Relaxed structures: Fe5O8

Films of Fe5O8 with (110) faces were cut to different thicknesses. Each has the bulk's composition, and bare surfaces. The in-plane lattice was held at the bulk's, and all atoms relaxed.

The (110) surface of Fe5O8 (C2/m), 4.8 Å film, spin-polarized, relaxed in r2SCAN:
13
Lattice="4.8808 0.0363 0 -1.6377 5.5193 0 0 0 16.7455" pbc="T T F"
O -0.249 4.9 6.503
O -0.64 2.217 6.632
Fe 0.621 3.493 7.051
Fe 0.124 0.544 7.267
O 2.162 4.498 7.631
O 1.581 1.95 7.695
Fe 3.222 2.79 8.373
O 4.281 1.081 9.114
O -0.018 3.592 9.051
Fe 1.439 4.998 9.478
Fe 0.941 2.049 9.694
O 2.203 3.326 10.113
O 1.812 0.643 10.242

The (110) surface of Fe5O8 (C2/m), 4.8 Å film, spin-polarized, relaxed in PBEsol (doubtful):
13
Lattice="4.6778 0.0001 0 -1.6104 5.4996 0 0 0 16.7455" pbc="T T F"
O -0.194 5.004 6.475
O 3.973 2.344 6.795
Fe 0.609 3.543 7.095
Fe 0.278 0.493 7.396
O 1.528 1.962 7.625
O 2.246 4.418 7.746
Fe 3.067 2.75 8.373
O 3.889 1.081 8.999
O -0.071 3.537 9.121
Fe 1.179 5.007 9.35
Fe 0.848 1.957 9.651
O 2.161 3.155 9.951
O 1.651 0.495 10.271

The (110) surface of Fe5O8 (C2/m), 9.5 Å film, spin-polarized, relaxed in r2SCAN:
26
Lattice="4.8808 0.0363 0 -1.6377 5.5193 0 0 0 21.5084" pbc="T T F"
O -0.21 4.94 6.458
O -0.632 2.242 6.582
Fe 0.627 3.532 7.068
Fe 0.091 0.522 7.203
O 2.193 4.447 7.618
O 1.48 1.935 7.846
Fe 3.216 2.786 8.266
O 4.161 1.082 8.971
O -0.042 3.663 8.994
Fe 0.751 2.073 9.649
Fe 1.52 5.024 9.69
O 2.24 3.145 10.067
O 1.624 0.544 10.236
O -0.083 2.233 11.273
O 2.544 5.187 11.441
Fe 3.264 3.308 11.819
Fe 0.79 0.703 11.86
O 2.261 1.732 12.537
O -0.054 4.633 12.515
Fe 3.206 0.027 13.242
O 0.061 0.841 13.663
O 2.591 3.886 13.891
Fe 1.45 2.255 14.305
Fe -0.724 4.764 14.44
O 2.174 0.535 14.926
O 0.114 3.356 15.05

The (110) surface of Fe5O8 (C2/m), 9.5 Å film, spin-polarized, relaxed in PBEsol:
26
Lattice="4.6778 0.0001 0 -1.6104 5.4996 0 0 0 21.5084" pbc="T T F"
O -0.131 4.983 6.478
O 3.971 2.293 6.708
Fe 0.609 3.525 7.106
Fe 0.131 0.535 7.216
O 2.226 4.341 7.711
O 1.481 1.947 7.85
Fe 3.117 2.745 8.348
O 3.889 1.123 8.973
O -0.061 3.67 9.031
Fe 0.71 2.064 9.635
Fe 1.408 4.975 9.667
O 2.237 3.099 10.017
O 1.523 0.527 10.228
O -0.066 2.222 11.28
O 2.288 5.15 11.492
Fe 3.116 3.274 11.842
Fe 0.747 0.686 11.874
O 2.246 1.627 12.536
O -0.093 4.58 12.477
Fe 3.018 0.004 13.161
O -0.024 0.803 13.659
O 2.299 3.908 13.798
Fe 1.326 2.214 14.292
Fe -0.763 4.724 14.402
O 2.164 0.457 14.8
O -0.022 3.266 15.031

The (110) surface of Fe5O8 (C2/m), 14.3 Å film, spin-polarized, relaxed in r2SCAN:
39
Lattice="4.8808 0.0363 0 -1.6377 5.5193 0 0 0 26.2713" pbc="T T F"
O -0.228 4.94 6.446
O -0.649 2.244 6.567
Fe 0.61 3.531 7.054
Fe 0.074 0.525 7.19
O 2.174 4.449 7.602
O 1.463 1.933 7.835
Fe 3.195 2.789 8.255
O 4.14 1.089 8.955
O -0.059 3.663 8.977
Fe 0.733 2.074 9.639
Fe 1.492 5.034 9.661
O 2.219 3.149 10.056
O 1.607 0.543 10.25
O -0.094 2.258 11.268
O 2.518 5.21 11.393
Fe 3.219 3.288 11.809
Fe 0.759 0.734 11.879
O 2.235 1.703 12.556
O -0.154 4.641 12.623
Fe 3.2 0.024 13.136
O 0.036 0.889 13.648
O 2.528 3.863 13.715
Fe -0.877 4.796 14.392
Fe 1.544 2.278 14.463
O 2.245 0.357 14.878
O -0.023 3.272 15.003
O 3.156 5.023 16.021
O 2.543 2.418 16.215
Fe 3.271 0.532 16.61
Fe -0.851 3.456 16.632
O -0.059 1.867 17.295
O 0.622 4.478 17.316
Fe 1.568 2.777 18.016
O 3.3 3.633 18.436
O 2.589 1.118 18.669
Fe -0.192 5.005 19.082
Fe 4.153 2.035 19.217
O 0.531 3.286 19.705
O 0.11 0.59 19.825

The (110) surface of Fe5O8 (C2/m), 14.3 Å film, spin-polarized, relaxed in PBEsol:
39
Lattice="4.6778 0.0001 0 -1.6104 5.4996 0 0 0 26.2713" pbc="T T F"
O -0.131 4.978 6.473
O 3.974 2.29 6.703
Fe 0.613 3.522 7.102
Fe 0.136 0.534 7.213
O 2.227 4.343 7.711
O 1.484 1.941 7.853
Fe 3.121 2.745 8.344
O 3.893 1.127 8.972
O -0.056 3.671 9.024
Fe 0.715 2.064 9.636
Fe 1.405 4.983 9.659
O 2.238 3.098 10.014
O 1.526 0.527 10.25
O -0.054 2.257 11.283
O 2.289 5.165 11.463
Fe 3.097 3.259 11.828
Fe 0.731 0.72 11.894
O 2.24 1.615 12.585
O -0.149 4.621 12.621
Fe 3.067 0 13.136
O -0.005 0.878 13.65
O 2.285 3.884 13.687
Fe 1.427 2.24 14.443
Fe -0.884 4.78 14.377
O 2.235 0.334 14.808
O -0.1 3.243 14.988
O 2.998 4.973 16.021
O 2.286 2.401 16.257
Fe 3.12 0.516 16.612
Fe -0.869 3.435 16.636
O -0.098 1.828 17.247
O 0.631 4.372 17.299
Fe 1.403 2.754 17.927
O 3.04 3.558 18.419
O 2.297 1.157 18.56
Fe -0.29 4.966 19.058
Fe 3.911 1.978 19.169
O 0.55 3.21 19.568
O -0.023 0.521 19.799
